Relaxed surfaces of La9C56 (C2/m)

Miller indices refer to the conventional cell with roughly a = 9.9 Å, b = 4.3 Å, c = 34.9 Å, beta = 104.5°. A slab's termination, or an adsorbate's site, needn't be the most stable one. Unless it was free, the lattice is the bulk crystal's, which may come from another functional.

A (310) slab (280 C and 45 La atoms), relaxed in r2SCAN+rVV10 with the first 130 atoms held:
325
Lattice="8.1531 0 0 -2.7459 34.4373 0 0 0 27.8369" pbc="T T F"
C 1.781 6.034 11.747
C 2.152 8.498 11.728
C 2.542 10.96 11.732
C 2.911 13.423 11.709
C 3.276 15.891 11.682
C 1.031 1.108 11.781
C 1.409 3.572 11.768
C 4.553 23.234 11.844
C 4.936 25.695 11.836
C 5.318 28.156 11.835
C 5.683 30.622 11.804
C -2.091 33.083 11.791
La 5.846 7.897 11.947
La -1.197 15.209 11.896
C 3.791 18.308 11.851
C 4.202 20.764 11.895
La 4.728 0.538 11.997
La 0.864 27.616 12.047
C 2.158 12.279 12.149
C 2.508 14.749 12.099
C 2.92 17.205 12.142
La -0.246 20.304 12.098
C 0.648 2.43 12.203
C 1.027 4.89 12.189
C 1.392 7.357 12.159
C 1.774 9.818 12.158
C 4.929 29.479 12.247
C 5.301 31.94 12.225
C -2.474 34.405 12.212
C 3.434 19.622 12.312
C 3.799 22.09 12.285
C 4.169 24.553 12.262
C 4.558 27.015 12.266
C -0.116 5.07 13.046
C 0.249 7.537 13.016
C 0.636 9.997 13.012
C 1.014 12.458 13.007
C 1.364 14.929 12.957
C 1.784 17.383 12.994
C 7.282 0.147 13.07
C 7.662 2.609 13.057
C 2.657 22.269 13.142
C 3.027 24.733 13.119
C 3.416 27.195 13.123
C 3.789 29.658 13.102
C 4.159 32.12 13.082
La 4.714 11.927 13.217
C 2.289 19.802 13.171
La 3.583 4.516 13.261
La -1.429 24.124 13.345
La -0.298 31.535 13.301
C -0.131 8.856 13.439
C 0.259 11.318 13.443
C 0.628 13.782 13.42
C 0.996 16.249 13.391
C 6.902 1.466 13.493
C 7.279 3.931 13.48
C -0.504 6.393 13.46
C 3.036 28.514 13.546
C 3.401 30.981 13.516
C 3.776 33.442 13.505
C 1.501 18.668 13.568
C 1.921 21.122 13.605
C 2.271 23.593 13.555
C 2.65 26.054 13.551
C 5.759 1.646 14.35
C 6.137 4.11 14.337
C 6.509 6.572 14.315
C 6.88 9.035 14.296
C -0.884 11.497 14.3
C -0.514 13.961 14.277
C -0.149 16.429 14.25
C 0.366 18.846 14.42
C 1.127 23.772 14.413
C 1.511 26.232 14.404
C 1.893 28.694 14.403
C 2.258 31.16 14.373
C 2.637 33.621 14.359
La 2.421 8.434 14.515
La 3.531 15.746 14.464
C 0.777 21.301 14.463
La 1.303 1.076 14.565
La 5.592 28.154 14.615
C 6.12 7.895 14.727
C 6.502 10.356 14.726
C 6.886 12.816 14.718
C -0.917 15.287 14.667
C -0.506 17.742 14.711
La 4.482 20.842 14.666
C 5 0.505 14.781
C 5.376 2.968 14.771
C 5.755 5.428 14.758
C 0.744 25.091 14.831
C 1.133 27.553 14.834
C 1.504 30.016 14.815
C 1.876 32.478 14.794
C 0.009 20.16 14.88
C 0.374 22.627 14.853
C 6.092 15.467 15.525
C 3.857 0.685 15.638
C 4.237 3.146 15.626
C 4.612 5.608 15.614
C 4.977 8.074 15.584
C 5.364 10.535 15.58
C 5.742 12.996 15.575
C 6.512 17.921 15.562
C -1.136 20.34 15.739
C -0.768 22.807 15.71
C -0.399 25.27 15.687
C -0.009 27.733 15.691
C 0.364 30.195 15.67
C 0.734 32.658 15.65
La 0.158 5.054 15.829
La 1.289 12.464 15.786
La 3.299 24.662 15.913
La 4.43 32.073 15.869
C 3.854 4.469 16.049
C 4.224 6.931 16.028
C 4.597 9.394 16.008
C 4.987 11.856 16.012
C 5.356 14.319 15.988
C 5.724 16.787 15.96
C 3.477 2.004 16.061
C 6.229 19.206 16.137
C -1.154 24.13 16.124
C -0.776 26.591 16.119
C -0.389 29.052 16.115
C -0.024 31.519 16.084
C 0.351 33.98 16.073
C -1.504 21.66 16.174
C 6.93 3.955 8.234
C -0.073 11.338 8.22
C -0.458 8.908 8.278
C 3.064 31.009 8.278
C 6.588 1.525 8.385
C 7.176 10.227 8.403
C 1.957 23.617 8.365
C 2.717 28.578 8.413
C 6.047 2.837 8.461
La 1.116 4.375 8.538
C 6.493 5.291 8.545
C 7.447 6.387 8.48
La 2.338 11.41 8.46
C 2.176 29.892 8.496
C 6.903 7.751 8.603
C -0.489 12.67 8.553
C 0.526 13.713 8.618
C 1.096 22.49 8.625
La 4.286 24.009 8.643
C 2.475 26.052 8.608
La 5.418 31.387 8.582
C 2.633 32.342 8.61
C 3.6 33.434 8.58
C 5.803 0.359 8.71
C 0.912 16.242 8.737
C 1.69 21.197 8.693
C 1.515 24.956 8.659
C 1.931 27.412 8.74
La 2.758 14.893 8.838
C 1.356 18.676 8.823
C 0.055 15.092 8.858
C 5.896 10.428 9.044
C 0.479 17.567 8.981
C 0.851 20.022 8.954
C 4.768 3.034 9.098
C 6.35 12.889 9.122
C 0.899 30.085 9.139
C 5.199 5.498 9.158
C 5.589 7.95 9.178
La 3.483 19.681 9.21
C -0.214 22.694 9.205
C 1.337 32.546 9.213
La 0.253 0.334 9.314
C 4.477 0.559 9.252
La 1.313 7.709 9.329
C 6.829 15.326 9.27
C 0.216 25.159 9.258
C 0.609 27.609 9.296
C 5.508 11.756 9.44
C -0.503 20.229 9.404
La 4.527 27.399 9.374
C 4.371 4.364 9.483
C 5.15 9.281 9.496
C -0.852 17.767 9.478
C 0.504 31.414 9.533
C 4.033 1.889 9.559
C 4.809 6.817 9.573
C 5.974 14.204 9.557
C -0.618 24.028 9.575
C 0.164 28.941 9.602
C 0.947 33.862 9.639
C 6.438 16.653 9.675
C -0.958 21.561 9.675
C -0.173 26.477 9.685
C -1.287 19.091 9.788
C 3.96 9.462 10.307
C 2.838 2.071 10.359
C 3.273 4.529 10.408
C 4.404 11.926 10.362
C 4.825 14.384 10.417
C 5.226 16.844 10.449
C -1.033 29.12 10.402
C 3.69 6.991 10.453
C 5.999 21.737 10.464
C -1.723 24.194 10.496
C -0.596 31.579 10.456
C -0.167 34.035 10.522
C -1.288 26.648 10.569
C 5.734 19.262 10.652
C 2.496 3.396 10.831
C 2.891 5.85 10.843
C 3.638 10.785 10.801
La -0.316 11.257 10.833
C 4.022 13.241 10.806
La 6.698 3.852 10.876
C 3.33 8.312 10.911
C 4.449 15.705 10.862
C 5.648 23.062 10.917
C 6.052 25.511 10.94
C -1.376 30.446 10.874
La 2.839 30.884 10.91
C -0.978 32.896 10.895
C 2.21 0.923 10.966
C 4.956 18.12 11.045
C 5.346 20.593 11.045
La 1.714 23.499 10.967
C -1.658 27.973 11.015
C 4.181 14.505 16.813
La 6.32 1.696 16.933
C 2.703 4.645 16.895
C 3.083 7.118 16.88
La 7.39 8.798 16.88
C 3.484 9.568 16.91
C 3.865 12.028 16.91
La 0.3 16.126 16.863
C 4.609 16.96 16.867
C 5.822 24.313 16.943
C -1.201 31.702 16.905
C 2.388 2.175 16.994
C -1.9 26.779 16.998
La 2.443 28.804 17.014
C -1.486 29.228 17.041
C -0.76 34.162 16.974
C 5.119 19.383 17.051
La 1.289 21.504 17.063
C 5.535 21.837 17.09
C 2.319 5.972 17.31
C 3.088 10.889 17.325
C 3.435 13.357 17.28
C 3.883 15.812 17.347
C 4.254 18.268 17.343
C 1.604 1.044 17.414
C 2.032 3.499 17.442
C 2.76 8.422 17.401
C 5.446 25.64 17.377
C -1.57 33.026 17.353
C 4.743 20.705 17.495
C 5.885 28.094 17.455
C -1.828 30.554 17.515
C 5.19 23.165 17.552
C 0.85 3.678 18.246
C 1.219 6.147 18.217
C 1.947 11.071 18.172
C 2.33 13.534 18.184
C 2.726 15.996 18.204
C 3.107 18.449 18.183
C 5.466 33.199 18.233
C 0.498 1.212 18.33
C 1.617 8.603 18.272
C 4.335 25.813 18.265
C 5.132 30.735 18.319
C 3.623 20.872 18.398
C 3.993 23.345 18.353
C 4.785 28.261 18.376
C 1.534 12.389 18.542
La 5.875 13.38 18.484
C 2.292 17.324 18.545
La 0.781 32.279 18.526
C 0.425 5.005 18.569
La 4.618 5.6 18.649
C 1.162 9.932 18.585
C 1.963 14.858 18.618
La -0.403 24.95 18.624
C 4.686 32.066 18.626
C 7.82 0.081 18.658
C 0.092 2.544 18.697
C 0.836 7.466 18.655
C 2.764 19.745 18.682
C 3.548 24.681 18.653
C 3.95 27.13 18.694
C 3.255 22.2 18.817
C 4.394 29.589 18.779
C 7.225 5.215 19.018
C 0.208 12.603 19.087
La 6.293 17.6 19.112
C 6.371 4.061 19.242
C 6.745 6.584 19.197
C -0.472 7.661 19.235
C -0.14 10.135 19.177
La 5.076 10.055 19.172
C -0.723 11.468 19.224
C 0.996 17.53 19.177
C 2.212 24.886 19.167
C 3.366 32.263 19.186
C 6.523 0.287 19.256
La 3.747 1.216 19.281
C 6.941 2.752 19.277
C 0.701 15.056 19.288
C 0.468 18.888 19.346
C 1.462 19.96 19.303
C 1.683 26.251 19.314
C 2.658 27.335 19.3
La -0.13 28.347 19.345
C 2.818 33.628 19.308
C -0.193 13.954 19.396
La -1.3 20.995 19.384
C 3.122 29.783 19.429
C 6.075 1.631 19.536
C 7.184 8.991 19.474
C 0.187 16.384 19.508
C 1.973 22.401 19.451
C 1.416 23.71 19.473
C 2.582 31.099 19.516
C 2.233 28.666 19.643
C 1.075 21.294 19.67

A (31-5) slab (280 C and 45 La atoms), relaxed in r2SCAN+rVV10 with the first 111 atoms held:
325
Lattice="8.1531 0 0 -1.9268 34.2471 0 0 0 28.6972" pbc="T T F"
La 1.289 9.171 12.003
C 7.236 12.207 12.024
La 3.531 12.709 12.009
C -0.149 13.422 12.066
C 1.501 15.753 12.273
C 2.289 16.954 12.33
C 3.799 19.407 12.367
C 4.553 20.633 12.387
C 6.075 23.072 12.444
C -1.312 24.29 12.475
C 0.201 26.735 12.519
C 0.955 27.962 12.538
C 2.473 30.402 12.589
C 3.233 31.625 12.614
C 7.44 1.041 12.692
C 0.799 3.486 12.735
C 4.752 34.066 12.666
C 1.552 4.713 12.752
C 3.077 7.149 12.813
C 3.844 8.368 12.845
C 5.356 10.815 12.886
C 6.092 12.052 12.887
C -0.506 14.467 12.985
C 0.366 15.599 13.129
C 1.921 18.015 13.228
C 2.657 19.252 13.228
C 4.169 21.699 13.269
C 4.936 22.917 13.302
C 6.462 25.354 13.362
C -0.939 26.581 13.379
C 0.573 29.026 13.423
C 1.334 30.248 13.448
C 2.853 32.689 13.501
C 3.613 33.911 13.526
C 7.058 2.105 13.577
C 7.812 3.331 13.595
C 1.172 5.777 13.64
C 1.939 6.995 13.671
C 3.461 9.433 13.727
C 4.214 10.66 13.748
C 5.724 13.113 13.785
C 6.512 14.313 13.841
C 0.009 16.645 14.049
La 4.482 17.357 14.106
C 0.777 17.859 14.091
C 2.271 20.324 14.108
La 6.724 20.895 14.112
C 3.027 21.544 14.13
C 4.558 23.98 14.196
La 0.864 24.62 14.218
C 5.318 25.199 14.224
C -1.327 27.652 14.259
La 3.127 28.246 14.268
C -0.569 28.871 14.284
C 0.951 31.315 14.335
La 5.407 31.925 14.349
C 5.157 0.731 14.413
La 1.461 1.356 14.43
C 5.915 1.95 14.438
C 1.71 32.534 14.363
C 7.423 4.403 14.473
La 3.724 4.983 14.479
C 0.03 5.622 14.501
C 1.561 8.058 14.567
La 6.017 8.707 14.585
C 2.317 9.278 14.589
C 3.811 11.743 14.607
La 0.106 12.245 14.591
C 4.579 12.958 14.648
C 6.229 15.289 14.856
C 7.017 16.489 14.913
C 0.374 18.942 14.949
C 1.127 20.169 14.97
C 2.65 22.607 15.026
C 3.416 23.825 15.057
C 4.929 26.271 15.102
C 5.683 27.497 15.121
C -0.952 29.938 15.172
C -0.192 31.16 15.196
C 1.327 33.601 15.249
C 4.015 0.576 15.275
C 5.527 3.021 15.318
C 6.28 4.248 15.335
C -0.348 6.685 15.395
C 0.419 7.903 15.428
C 1.931 10.35 15.469
C 2.667 11.588 15.469
C 4.222 14.003 15.568
C 5.094 15.135 15.712
C 6.649 17.55 15.81
C -0.768 18.787 15.811
C 0.744 21.235 15.852
C 1.511 22.453 15.885
C 3.036 24.89 15.945
C 3.789 26.116 15.962
C 5.301 28.561 16.005
C 6.062 29.783 16.031
C -0.572 32.225 16.083
C 0.188 33.447 16.108
C 3.633 1.64 16.159
C 4.387 2.867 16.178
C 5.9 5.312 16.222
C 6.667 6.531 16.253
C 0.035 8.969 16.31
C 0.789 10.195 16.33
C 2.299 12.648 16.367
C 3.087 13.849 16.424
C 4.737 16.18 16.632
La 1.057 16.893 16.689
C 5.505 17.395 16.673
La 3.299 20.431 16.694
La 3.212 18.025 8.606
C 6.942 15.849 8.787
C 0.929 18.59 8.804
C 1.67 19.808 8.814
La 5.514 21.716 8.786
C 3.236 22.35 8.859
C 3.982 23.555 8.879
La -0.41 25.338 8.929
C 5.505 26.057 8.942
C 6.263 27.25 8.971
La 1.844 28.998 8.972
C -0.376 29.741 8.998
C 0.388 30.927 9.035
C 4.593 0.352 9.111
La 0.166 2.095 9.131
La 7.347 13.498 9.1
C 6.842 17.303 9.088
C -0.466 18.538 9.064
C 1.075 21.082 9.088
C 1.836 22.331 9.109
La 4.109 32.655 9.059
C 1.9 33.415 9.078
C 6.1 2.841 9.154
C 6.863 4.025 9.185
La 2.471 5.794 9.168
C 0.233 6.503 9.223
La 4.855 9.581 9.23
C 4.933 13.923 9.175
C 5.587 15.25 9.2
C 3.355 24.804 9.157
C 4.103 26.051 9.171
C 5.626 28.498 9.22
C 6.378 29.739 9.24
C 1.003 7.679 9.271
C -0.247 32.173 9.298
C 0.5 33.413 9.315
C 3.955 1.598 9.37
C 4.7 2.838 9.386
C 6.226 5.274 9.436
C 2.558 10.17 9.362
C 3.31 11.361 9.362
C 6.986 6.508 9.464
C 0.388 8.932 9.544
C 1.148 10.164 9.564
C 2.72 12.633 9.587
C 3.538 13.857 9.617
C 5.636 17.466 9.824
C -0.937 19.758 9.793
C -0.161 20.992 9.83
C 4.908 16.276 9.863
C 1.372 23.469 9.889
C 2.131 24.704 9.912
C 3.636 27.174 9.954
C 4.394 28.403 9.97
C 5.919 30.85 10.035
C -1.476 32.077 10.049
C 1.966 0.278 10.107
C 2.725 1.502 10.12
C 4.239 3.951 10.176
C 4.996 5.177 10.186
C 6.527 7.619 10.255
C 7.297 8.84 10.276
C 0.65 11.313 10.286
C 1.435 12.535 10.316
C 2.961 14.926 10.421
C 3.718 16.109 10.568
C 5.223 18.577 10.576
C 6.036 19.733 10.612
C -0.584 22.127 10.645
C 0.205 23.34 10.713
C 1.703 25.812 10.737
C 2.473 27.031 10.785
C 3.965 29.506 10.793
C 0.803 0.133 10.937
C 2.292 2.601 10.941
C 4.757 30.706 10.868
C 6.247 33.174 10.875
C 3.07 3.809 10.998
C 4.569 6.272 11.018
C 5.337 7.489 11.051
C 6.861 9.942 11.093
C -0.538 11.171 11.102
C 1.011 13.585 11.206
C 1.79 14.777 11.255
C 3.343 17.179 11.413
C 4.099 18.39 11.43
La -0.268 17.768 11.542
C 5.661 20.814 11.489
La 2.061 21.298 11.487
C 6.424 22.021 11.516
La 4.392 25.016 11.538
C -0.194 24.436 11.581
C 0.557 25.671 11.599
C 2.068 28.123 11.642
La -1.505 28.645 11.594
La 4.983 1.756 11.749
C 2.822 29.353 11.659
C 4.349 31.792 11.723
La 0.784 32.337 11.674
C 5.103 33.019 11.739
C 0.399 1.214 11.797
C 1.15 2.442 11.807
La 7.249 5.395 11.813
C 2.666 4.889 11.858
C 3.43 6.109 11.883
C 4.954 8.553 11.943
C 5.716 9.774 11.961
C 7.025 19.828 16.736
C -0.366 21.05 16.754
C 1.159 23.493 16.814
C 1.922 24.713 16.84
La 5.492 24.207 16.884
C 3.438 27.161 16.89
La -0.395 27.846 16.949
C 4.189 28.389 16.9
C 1.766 0.25 17.038
C 5.711 30.83 16.958
La 1.877 31.513 17.023
C -1.688 32.058 16.975
La 6.093 0.957 17.103
C 2.52 1.479 17.055
C 4.031 3.932 17.098
C 4.782 5.167 17.117
La 0.196 4.586 17.159
C 6.317 7.582 17.182
La 2.527 8.304 17.211
C 7.08 8.789 17.208
La 4.856 11.834 17.155
C 0.489 11.212 17.268
C 1.245 12.423 17.284
C 2.798 14.826 17.443
C 3.577 16.017 17.491
C 5.126 18.431 17.595
C 5.88 19.66 17.604
C -0.749 22.114 17.646
C 0.019 23.331 17.679
C 1.518 25.793 17.699
C 2.296 27.001 17.757
C 3.785 29.47 17.76
C 4.568 30.676 17.823
C 6.057 33.143 17.829
C 0.623 0.097 17.905
C 2.115 2.571 17.912
C 2.885 3.79 17.961
C 4.383 6.263 17.984
C 5.172 7.475 18.052
C 6.705 9.869 18.085
C 7.518 11.025 18.121
C 0.87 13.493 18.129
C 1.627 14.676 18.277
C 3.153 17.068 18.381
C 3.938 18.29 18.411
C 5.444 20.762 18.421
C 6.214 21.983 18.442
C -0.408 24.425 18.511
C 0.349 25.651 18.521
C 1.863 28.1 18.578
C 2.622 29.324 18.59
C 4.137 31.772 18.648
C 0.194 1.199 18.727
C 0.952 2.428 18.743
C 4.896 32.999 18.662
C 2.457 4.898 18.785
C 3.216 6.134 18.808
C -0.32 13.326 18.834
C 4.749 8.61 18.868
C 5.525 9.845 18.905
C 7.105 12.136 18.873
C 1.05 15.746 19.08
C 1.868 16.969 19.11
C 3.44 19.438 19.133
C 4.2 20.67 19.153
C 5.755 23.095 19.233
C 1.278 18.242 19.335
C 2.03 19.432 19.335
C 6.515 24.328 19.261
C -0.112 26.764 19.311
C 0.633 28.005 19.327
C 3.585 21.923 19.426
C 2.161 30.436 19.382
C 2.909 31.676 19.399
C 7.115 1.104 19.477
C 0.485 3.551 19.526
C 1.233 4.798 19.541
C 7.154 14.353 19.497
C -0.345 15.679 19.522
La -0.267 20.021 19.467
C 4.355 23.099 19.474
La 2.117 23.809 19.529
C 5.878 25.577 19.512
C 6.641 26.761 19.543
C 4.437 34.111 19.457
C 2.752 7.271 19.588
C 3.513 8.521 19.609
C 5.054 11.064 19.633
C 5.899 12.299 19.61
La 5.394 16.105 19.597
La 4.422 27.507 19.566
C -0.005 29.25 19.586
C 0.761 30.435 19.619
La -1.448 31.195 19.638
La 2.744 0.604 19.725
C 6.478 2.352 19.726
C 2.273 32.922 19.662
C 3.038 34.108 19.699
C 7.236 3.545 19.755
La 4.998 4.265 19.768
C 0.606 6.047 19.818
C 1.352 7.252 19.838
La 7.227 7.886 19.912
C 2.918 9.794 19.883
C 3.659 11.012 19.893
C 5.799 13.754 19.91
La 1.376 11.577 20.091

A (203) slab (168 C and 27 La atoms), relaxed in r2SCAN+rVV10:
195
Lattice="4.3147 0 0 2.1573 41.2425 0 0 0 27.5067" pbc="T T F"
La 4.315 18.362 8.431
C 3.593 25.155 8.375
C 5.038 25.155 8.374
La 4.314 5.014 8.499
C 0.723 11.776 8.47
C 3.592 11.776 8.47
C 2.879 39.678 8.548
C 5.749 39.678 8.548
C 1.442 26.387 8.557
C 2.875 26.387 8.557
La 2.158 32.91 8.562
C 1.44 13.007 8.653
C 2.875 13.007 8.653
C 3.597 40.908 8.738
C 5.031 40.908 8.738
C 1.459 10.606 8.81
C 2.856 10.606 8.81
C 1.462 23.996 8.757
C 2.855 23.996 8.757
C 3.595 27.566 8.92
C 5.036 27.566 8.92
C 3.616 38.508 8.89
C 5.012 38.509 8.89
C 0.714 0.828 9.142
C 3.599 0.828 9.142
C 3.6 14.171 9.053
C 5.029 14.171 9.053
C 2.873 28.71 9.345
C 5.758 28.71 9.345
C 1.444 15.306 9.53
C 2.871 15.306 9.531
C 1.444 1.961 9.621
C 2.869 1.961 9.621
La 2.158 8.426 9.606
La 2.157 21.78 9.583
La 4.317 36.323 9.678
C 3.603 29.863 9.769
C 5.029 29.863 9.769
C 3.592 16.426 10.069
C 5.037 16.426 10.069
C 0.722 3.085 10.151
C 3.592 3.085 10.15
C 2.881 31.007 10.252
C 5.75 31.007 10.252
C 1.434 4.235 10.631
C 2.879 4.235 10.63
C 1.435 17.572 10.562
C 2.88 17.572 10.561
C 3.593 32.172 10.702
C 5.038 32.172 10.702
La 4.316 25.064 10.871
La 4.315 12.004 10.982
C 3.594 18.739 11.008
C 5.035 18.739 11.009
C 0.721 5.403 11.073
C 3.593 5.403 11.073
C 2.881 33.342 11.132
C 5.751 33.342 11.132
La 2.157 39.875 11.059
C 1.44 19.883 11.488
C 2.875 19.883 11.488
C 1.439 6.546 11.557
C 2.874 6.546 11.557
C 3.598 34.479 11.638
C 5.033 34.479 11.638
C 0.717 7.722 11.946
C 3.597 7.722 11.947
C 3.597 21.061 11.877
C 5.033 21.06 11.878
C 2.876 35.65 12.035
C 5.756 35.65 12.035
La 2.157 15.497 12.305
C 1.439 22.229 12.311
C 2.876 22.229 12.312
La 2.158 2.197 12.411
C 1.441 8.887 12.381
C 2.872 8.887 12.382
La 4.316 30.196 12.522
C 3.6 36.815 12.477
C 5.031 36.815 12.477
C 0.72 10.043 12.84
C 3.594 10.043 12.84
C 3.591 23.371 12.82
C 5.038 23.371 12.82
C 2.879 37.966 12.939
C 5.752 37.966 12.939
C 1.436 24.555 13.223
C 2.879 24.555 13.222
C 1.437 11.208 13.27
C 2.876 11.209 13.269
C 3.596 39.139 13.358
C 5.036 39.138 13.358
C 3.598 25.734 13.613
C 5.031 25.734 13.613
C 0.718 12.369 13.716
C 3.595 12.369 13.716
La 4.315 19.08 13.695
La 4.315 5.715 13.753
La 2.157 33.592 13.811
C 2.877 40.302 13.79
C 5.754 40.302 13.791
C 1.441 26.937 13.893
C 2.874 26.937 13.894
C 1.436 13.533 14.149
C 2.876 13.533 14.149
C 1.438 0.22 14.238
C 2.878 0.221 14.237
C 3.593 28.117 14.285
C 5.036 28.117 14.284
C 3.593 14.705 14.568
C 5.035 14.705 14.567
C 0.721 1.386 14.667
C 3.595 1.386 14.667
C 2.881 29.3 14.686
C 5.748 29.3 14.687
C 1.441 15.857 15.03
C 2.872 15.857 15.03
La 2.156 22.475 14.984
C 1.442 2.542 15.125
C 2.874 2.542 15.125
La 2.156 9.232 15.096
C 3.596 30.443 15.195
C 5.033 30.442 15.195
La 4.315 37.175 15.201
C 3.597 17.022 15.471
C 5.031 17.022 15.471
C 0.718 3.707 15.56
C 3.598 3.707 15.56
C 2.875 31.611 15.63
C 5.754 31.611 15.629
C 1.439 18.193 15.869
C 2.874 18.193 15.869
C 1.44 4.883 15.95
C 2.875 4.883 15.95
C 3.597 32.789 16.019
C 5.032 32.789 16.019
C 0.722 6.026 16.434
C 3.594 6.026 16.434
La 4.315 12.796 16.448
C 3.591 19.329 16.374
C 5.036 19.329 16.375
C 2.878 33.933 16.498
C 5.751 33.933 16.498
La 2.157 40.668 16.524
La 2.156 27.607 16.636
C 1.434 20.5 16.804
C 2.879 20.5 16.804
C 1.435 7.194 16.876
C 2.88 7.194 16.876
C 3.592 35.099 16.945
C 5.037 35.099 16.945
C 3.591 21.665 17.255
C 5.037 21.665 17.255
C 0.723 8.344 17.356
C 3.593 8.344 17.356
C 2.88 36.245 17.437
C 5.749 36.245 17.437
C 1.443 22.808 17.738
C 2.87 22.808 17.738
La 2.155 16.349 17.828
La 2.157 3.003 17.901
C 1.445 9.468 17.886
C 2.871 9.468 17.886
La 4.315 30.891 17.923
C 3.601 37.366 17.976
C 5.028 37.365 17.976
C 3.599 23.962 18.162
C 5.029 23.962 18.162
C 0.715 10.601 18.364
C 3.601 10.601 18.364
C 2.872 38.501 18.453
C 5.757 38.501 18.453
C 1.46 14.163 18.617
C 2.856 14.163 18.617
C 1.436 25.106 18.587
C 2.877 25.106 18.587
C 1.459 0.823 18.697
C 2.855 0.823 18.697
C 3.617 28.676 18.749
C 1.441 11.764 18.769
C 2.875 11.764 18.769
C 5.01 28.676 18.75
La 4.314 19.761 18.944
C 3.597 26.284 18.95
C 5.03 26.284 18.95
C 3.597 39.665 18.854
C 5.032 39.665 18.853
La 4.315 6.415 19.008
C 0.723 12.994 18.958
C 3.593 12.994 18.958
C 2.88 40.895 19.036
C 5.749 40.895 19.036
C 2.879 27.517 19.132
C 5.748 27.517 19.132
La 2.157 34.31 19.076
